Relaxed structures from a DFT study of an O vacancy near the interface of monoclinic HfO2(001) on amorphous SiO2

They can include metastable forms and reference structures, such as a clean host or a free molecule. Learned potentials proposed many of the starting structures, and made any amorphous part.

A periodic cell (Hf100O355Si78, charge +1, net moment 1 μB), relaxed in HSE06:
533
Lattice="11.5873 11.5557 0 -11.3424 11.5557 0 0 0 26.6217" pbc="T T T"
O 0.53 4.08 0.048
O -0.966 1.827 0.096
O 2.88 8.64 0.093
O 8.012 8.767 0.094
O -3.507 8.863 0.114
O -8.01 11.323 0.093
O 3.411 11.329 0.068
O 0.728 15.673 0.139
O 2.997 20.192 0.107
O 1.179 6.737 0.206
O -0.871 13.472 0.17
O 1.281 18.273 0.198
O -5.175 15.708 0.324
O 6.248 15.715 0.298
O -1.837 5.3 0.518
O 0.591 9.31 0.508
O -8.557 13.852 0.513
O 2.893 13.854 0.549
O -1.707 16.792 0.488
O 0.706 20.846 0.509
Hf 5.687 11.406 0.649
O -3.885 11.819 0.636
O 7.569 11.829 0.587
O -5.971 7.015 0.74
Hf -5.772 11.409 0.682
O 5.469 7.022 0.758
Hf 3.556 6.784 0.957
Hf -1.456 9.02 0.972
Hf 3.72 18.355 0.96
Hf -1.33 20.598 0.993
Hf 0.783 2.233 1.217
Hf -3.728 4.497 1.231
Hf 0.906 13.767 1.281
Hf -3.607 16.01 1.307
Hf -2.221 12.334 1.44
Hf 9.236 12.359 1.393
Hf -6.631 14.739 1.397
Hf 4.838 14.75 1.402
Hf 0.128 5.588 1.579
Hf -9.053 10.104 1.561
Hf 2.406 10.091 1.554
Hf -4.624 8.006 1.685
Hf 6.821 8.002 1.69
Hf 0.289 17.163 1.663
O 3.626 4.904 1.764
O -10.147 11.87 1.776
O 1.305 11.86 1.781
O 8.426 14.25 1.795
O 3.732 16.475 1.768
O -5.612 9.732 1.889
O 5.869 9.751 1.88
O -3.038 14.222 1.854
O -0.835 7.357 2.001
O -0.753 18.89 1.968
O 5.587 12.999 2.343
O -1.335 10.68 2.421
O 10.124 10.68 2.368
O -5.876 13.004 2.371
O 0.908 3.774 2.537
O -3.719 6.164 2.46
O -3.589 17.727 2.46
O -8.173 8.35 2.571
O 3.292 8.357 2.566
O 1.033 15.322 2.591
O -0.649 1.741 2.729
O -2.844 8.664 2.724
O 8.62 8.674 2.725
O 1.679 6.269 2.817
O -7.61 10.957 2.789
O 3.853 10.962 2.776
O -0.52 13.286 2.774
O -5.04 15.57 2.846
O 6.422 15.575 2.819
O 1.797 17.832 2.848
O -1.132 5.119 3.225
O -7.803 14.407 3.224
O 3.676 14.417 3.242
O -1.022 16.673 3.235
O 1.253 9.732 3.272
O -3.202 12.102 3.304
O 8.268 12.115 3.264
O 1.369 21.294 3.264
O -5.578 7.579 3.481
O 5.892 7.586 3.489
Hf 2.618 4.618 3.698
Hf -1.964 6.965 3.712
Hf 4.833 9.355 3.748
Hf 0.338 11.542 3.68
Hf -11.123 11.565 3.655
Hf -4.196 13.836 3.715
Hf 7.269 13.852 3.683
Hf 2.754 16.172 3.725
Hf -1.865 18.529 3.725
Hf -6.621 9.35 3.755
Hf -7.372 12.608 4.038
Hf 4.095 12.606 4.034
Hf 1.771 7.926 4.137
Hf -2.794 10.288 4.12
Hf 8.658 10.308 4.102
Hf -0.606 3.354 4.155
Hf -5.141 5.69 4.179
Hf -0.482 14.903 4.191
Hf -5.034 17.248 4.193
Hf 1.9 19.502 4.15
O -9.406 12.342 4.409
O 2.06 12.35 4.41
O -2.609 3.037 4.5
O 4.32 5.389 4.483
O -4.806 10.022 4.467
O 6.653 10.031 4.457
O -2.486 14.592 4.524
O 4.452 16.949 4.486
O -0.118 19.126 4.545
O -0.236 7.558 4.568
O 10.541 10.561 5.03
O -5.482 12.869 5.046
O 5.988 12.876 5.024
O 1.306 3.639 5.097
O -3.243 5.933 5.115
O -0.914 10.554 5.063
O 1.437 15.199 5.126
O -3.126 17.491 5.119
O -7.816 8.259 5.165
O 3.648 8.255 5.157
O -0.308 1.47 5.33
O 4.379 10.727 5.343
O 2.069 6.077 5.413
O -2.505 8.386 5.376
O -7.081 10.726 5.351
O -0.181 13.025 5.355
O -4.736 15.336 5.396
O 6.732 15.337 5.38
O 2.197 17.638 5.42
O -2.389 19.943 5.37
O 1.366 8.968 5.92
O -3.181 11.297 5.935
O 8.279 11.305 5.916
O -7.748 13.607 5.898
O 3.724 13.597 5.904
O 1.486 20.534 5.918
O -0.966 4.383 5.951
O -5.502 6.598 6.047
O -0.843 15.943 5.968
O 5.956 6.594 6.051
Hf 1.594 1.742 6.288
Hf -2.981 4.057 6.348
Hf -5.18 10.96 6.307
Hf 6.281 10.963 6.298
Hf 1.724 13.294 6.3
Hf -0.49 20.178 6.341
Hf 3.926 6.357 6.384
Hf -0.607 8.619 6.352
Hf -2.862 15.611 6.363
Hf 4.06 17.916 6.386
Hf -1.436 11.975 6.731
Hf 10.028 11.978 6.711
Hf -6.026 14.308 6.729
Hf 5.445 14.31 6.72
Hf 0.772 5.064 6.792
Hf -3.761 7.349 6.798
Hf -8.352 9.661 6.755
Hf 3.108 9.655 6.75
Hf 0.903 16.623 6.804
Hf -3.643 18.907 6.8
O -9.322 11.45 7.04
O 2.138 11.443 7.042
O 4.368 4.535 7.144
O -4.745 9.124 7.108
O 6.716 9.126 7.099
O -2.37 13.793 7.141
O 9.095 13.793 7.128
O 4.492 16.09 7.141
O -0.146 6.855 7.239
O -0.026 18.415 7.229
O -0.463 21.834 7.634
O 1.65 3.354 7.71
O -0.584 10.274 7.653
O -5.134 12.604 7.665
O 6.331 12.605 7.652
O 1.777 14.906 7.723
O -2.892 5.653 7.768
O -7.461 7.959 7.77
O 4.001 7.957 7.765
O -2.771 17.212 7.772
O 0.104 1.288 7.944
O -6.677 10.517 7.935
O 4.786 10.518 7.928
O 2.45 5.914 8.039
O -2.107 8.19 8.036
O 0.231 12.842 7.958
O -4.32 15.179 7.999
O 7.146 15.178 7.99
O 2.576 17.47 8.041
O -1.987 19.749 8.025
O 2.011 9.3 8.508
O -2.513 11.637 8.528
O 8.95 11.637 8.51
O -7.065 13.986 8.537
O 4.408 13.988 8.537
O 2.133 20.858 8.505
O -0.309 4.705 8.615
O -0.181 16.266 8.622
O -4.795 7.034 8.679
O 6.668 7.036 8.678
Hf -5.792 8.806 8.948
Hf 5.667 8.807 8.942
Hf -10.373 11.115 8.875
Hf 1.091 11.111 8.884
Hf -3.43 13.427 8.913
Hf 8.037 13.427 8.903
Hf 3.324 4.208 8.979
Hf 3.451 15.762 8.98
Hf -1.231 6.51 9.073
Hf -1.109 18.07 9.07
Hf -6.639 12.153 9.294
Hf 4.825 12.153 9.287
Hf 0.159 2.893 9.376
Hf -4.363 5.205 9.44
Hf -2.084 9.827 9.37
Hf 9.378 9.831 9.358
Hf 0.285 14.449 9.384
Hf -4.243 16.763 9.445
Hf 2.491 7.552 9.46
Hf 2.618 19.112 9.459
O -4.071 9.537 9.734
O 7.391 9.54 9.722
O -8.635 11.813 9.666
O 2.83 11.817 9.665
O -1.826 2.436 9.868
O 0.53 7.096 9.928
O -1.703 13.994 9.872
O -6.248 16.446 9.863
O 5.22 16.448 9.861
O 0.654 18.66 9.919
O -0.204 10.135 10.208
O 6.711 12.401 10.249
O -0.084 21.693 10.195
O 2.02 3.183 10.303
O -4.754 12.401 10.26
O 2.149 14.737 10.311
O -2.499 5.377 10.397
O -7.034 7.738 10.39
O 4.429 7.739 10.388
O -2.376 16.935 10.396
O 0.468 0.994 10.544
O -6.323 10.231 10.517
O 5.139 10.23 10.51
O -4.003 14.848 10.535
O 7.463 14.847 10.53
O 2.836 5.602 10.638
O 0.591 12.549 10.555
O 2.96 17.16 10.635
O -1.767 7.916 10.728
O -1.646 19.475 10.716
O 2.114 8.827 11.109
O -2.492 10.949 11.144
O 8.971 10.952 11.13
O -7.025 13.182 11.066
O 4.442 13.175 11.066
O 2.239 20.391 11.104
O -0.212 3.868 11.252
O -0.087 15.423 11.254
O -4.747 6.115 11.509
Hf -9.022 12.768 11.529
Hf 2.445 12.765 11.533
O -4.627 17.672 11.508
Hf -2.246 3.622 11.59
Hf 4.71 5.92 11.631
Hf -4.4 10.458 11.613
Hf 7.063 10.46 11.6
Hf -2.123 15.179 11.591
Hf 4.835 17.479 11.629
Hf 0.117 8.245 11.718
Hf 0.241 19.807 11.706
Hf -0.706 11.532 11.84
Hf 10.756 11.535 11.828
Hf -5.213 13.756 11.802
Hf 6.253 13.755 11.793
Hf -7.608 9.469 11.903
Hf 3.858 9.461 11.899
Hf 1.551 4.593 12.036
Hf 1.683 16.146 12.032
O -8.441 11.143 12.343
O 3.022 11.134 12.338
Hf -3.055 7.026 12.387
O -3.942 8.755 12.376
O 7.523 8.758 12.363
Hf -2.932 18.586 12.38
O -6.331 15.416 12.494
O 5.132 15.412 12.486
O 1.464 6.867 12.58
O 1.587 18.431 12.572
O -0.448 9.832 12.712
O -0.326 21.393 12.702
O 2.541 2.892 12.845
O -1.706 13.206 12.801
O 9.756 13.205 12.793
O -4.136 12.23 12.883
O 7.327 12.226 12.874
O 2.667 14.445 12.851
O -7.454 7.703 12.992
O 4.01 7.696 12.992
O -3.726 14.628 13.042
O 7.735 14.624 13.04
O -2.114 4.936 13.089
O -6.009 10.513 13.092
O 5.458 10.507 13.08
O -10.654 12.208 13.149
O -1.994 16.503 13.081
O -0.985 7.064 13.176
O 0.815 12.202 13.159
O -0.86 18.628 13.158
O 3.286 5.381 13.274
O 3.409 16.944 13.269
Si -7.348 14.669 13.546
Si 4.124 14.663 13.544
Si 2.721 6.875 13.592
O -6.564 13.162 13.597
O 4.904 13.155 13.597
Si 8.369 13.258 13.644
O 0.595 16.334 13.644
Si 2.842 18.438 13.587
O 0.469 4.773 13.654
Si -3.094 13.263 13.65
Si -0.881 5.577 13.942
Si -0.753 17.142 13.921
Si -6.313 11.616 14.239
Si 5.157 11.607 14.231
O 1.607 9.815 14.269
O 1.728 21.382 14.263
O -3.411 6.908 14.356
O -3.28 18.483 14.354
Si -10.644 11.281 14.464
Si 0.826 11.271 14.472
O 2.318 7.401 15.068
O -0.678 11.001 15.065
O 3.923 11.047 15.064
O 10.782 11.01 15.057
O -7.546 11.066 15.08
O -7.456 15.067 15.062
O 4.032 15.08 15.054
O 2.436 18.966 15.062
O -3.147 13.246 15.273
O 8.32 13.233 15.265
O -5.211 11.823 15.388
O 6.257 11.805 15.383
O -1.05 5.386 15.543
Si 1.624 8.791 15.538
O -2.488 9.067 15.548
O -0.924 16.955 15.518
Si 1.741 20.357 15.53
O 8.969 9.091 15.558
O -9.84 11.965 15.715
O 1.636 11.952 15.72
Si -3.258 7.639 15.765
Si -3.129 19.209 15.766
O 0.196 20.191 15.942
O 0.08 8.629 15.956
Si -1.109 9.744 16.005
Si -0.986 21.313 16.006
Si 7.015 12.937 16.233
Si -4.457 12.957 16.237
Si -8.575 11.133 16.305
Si 2.906 11.118 16.298
O -4.716 7.874 16.393
O 6.756 7.876 16.402
O -5.346 14.312 16.441
O 6.126 14.29 16.444
Si -6.744 15.147 16.495
Si 4.736 15.139 16.492
O -9.016 9.604 16.677
O 2.462 9.593 16.68
O 4.751 5.17 16.781
O 4.906 16.712 16.792
O -2.495 6.84 16.978
O -2.345 18.414 16.972
Si -1.246 5.828 17.084
Si -1.099 17.396 17.055
O -1.244 10.287 17.502
O 10.245 10.295 17.507
O -7.812 14.531 17.525
O 3.652 14.521 17.505
O 0.076 6.588 17.619
O -6.906 7.718 17.636
O 4.554 7.719 17.638
O -7.95 11.886 17.574
O 3.554 11.873 17.556
O 0.239 18.135 17.584
O -4.142 12.345 17.698
O 7.338 12.32 17.689
Si -5.398 8.329 17.765
Si 6.067 8.312 17.776
Si 4.146 6.169 17.909
O -5.155 9.913 17.856
O 6.307 9.894 17.906
Si 4.307 17.717 17.917
O 2.561 6.031 18.069
O 2.724 17.559 18.082
O -1.466 4.642 18.211
O -1.31 16.189 18.157
Si 3.209 13.239 18.36
Si -8.272 13.256 18.382
O 1.499 1.73 18.713
Si -4.436 11.086 18.704
Si 7.044 11.081 18.719
O 1.636 13.237 18.681
Si 1.161 6.365 18.783
Si 1.313 17.916 18.759
Si -1.409 10.567 19.066
Si 10.074 10.571 19.072
O -4.829 7.709 19.165
O 6.636 7.652 19.158
O 4.869 5.686 19.269
O 5.055 17.252 19.27
O -3.003 10.691 19.364
O 8.479 10.68 19.37
O -0.592 11.905 19.43
O 10.876 11.916 19.439
Si -0.622 15.895 19.621
O 1.452 19.246 19.646
Si -0.773 4.357 19.682
O 0.641 5.148 19.71
O 1.308 7.684 19.684
O -7.367 13.284 19.702
O 4.106 13.287 19.684
O 0.779 16.705 19.687
Si 0.518 12.994 19.828
Si 0.381 1.462 19.857
O -0.73 9.371 19.925
O -5.517 11.383 19.863
O 5.987 11.421 19.889
O -0.587 20.93 19.932
O -0.469 2.815 20.014
Si 6.102 6.395 20.015
Si -5.351 6.463 20.047
O -0.313 14.36 19.962
O -4.032 16.906 20.202
O -4.118 5.475 20.317
Si 0.707 8.91 20.516
O -9.638 10.105 20.46
O 1.812 10.105 20.46
Si 0.856 20.456 20.501
Si -6.523 12.332 20.683
Si 4.947 12.353 20.684
O -1.575 16.379 20.836
O -1.702 4.86 20.914
O -10.16 12.539 21.204
O 1.312 12.541 21.189
Si -3.05 16.532 21.423
Si -3.165 5.028 21.54
O 5.506 6.79 21.478
O -6.018 6.873 21.478
O 3.81 11.535 21.534
O -5.505 13.25 21.523
O 5.916 13.301 21.548
Si -9.261 11.225 21.581
Si 2.209 11.226 21.573
O -7.66 11.534 21.551
O -6.136 15.726 21.993
O 5.311 15.806 21.977
O 0.511 8.512 22.078
O -3.604 15.151 22.116
O 7.831 15.175 22.147
O 0.684 20.018 22.058
Si -5.097 14.542 22.369
Si 6.325 14.606 22.374
O -3.054 17.787 22.479
Si 5.065 5.68 22.567
Si 5.13 17.309 22.556
O -3.195 6.203 22.679
O -9.732 10.596 23.023
O 1.753 10.612 23.023
O 3.588 5.846 23.134
O 3.626 17.431 23.085
Si 0.756 9.368 23.423
Si 0.891 20.88 23.407
O -5.253 17.352 23.82
Si -3.858 18.129 23.846
O -5.499 5.891 23.853
O -5.27 14.029 23.906
O 6.109 14.129 23.916
Si -4.081 6.627 23.982
O -0.643 9.926 23.986
O -0.544 21.359 23.952
O 7.218 8.097 24.265
O -4.317 8.195 24.254
O 10.264 12.248 24.326
O -0.214 2.98 24.411
O 1.718 4.684 24.361
O -1.247 12.365 24.381
O 1.669 16.516 24.362
O -3.156 10.447 24.517
O 8.298 10.379 24.483
O -0.246 14.736 24.528
Si 3.274 16.821 24.541
Si 3.23 5.173 24.569
O 1.327 8.419 24.599
O -7.803 12.988 24.591
O 3.6 12.999 24.582
O 1.474 19.95 24.597
O -0.754 5.494 24.757
Si -1.643 10.842 24.832
Si 9.821 10.757 24.786
Si -6.525 13.984 24.901
Si 4.847 14.035 24.891
O -7.189 15.444 24.936
O 4.072 15.454 24.895
O -2.945 17.416 25.003
Si 0.339 4.358 25.059
Si -0.362 1.609 25.2
Si 0.455 16.011 25.218
O -3.325 6.029 25.291
Si -4.165 9.436 25.297
Si 7.323 9.361 25.291
Si -0.309 13.289 25.264
O 3.454 6.21 25.726
O 5.988 10.125 25.732
O -5.502 10.21 25.715
O -10.206 12.629 25.674
O 1.211 12.771 25.678
O 3.572 17.821 25.707
Si -1.785 6.211 25.768
Si -1.619 17.741 25.811
O -1.107 19.213 25.909
O -1.327 7.717 26.006
Si -8.57 12.649 25.98
Si 2.86 12.677 25.99
Si 1.383 8.215 26.192
Si 1.509 19.759 26.196
O 5.277 13.41 26.349
O 9.971 10.746 26.403
O -1.472 10.815 26.449
O -6.127 13.387 26.375
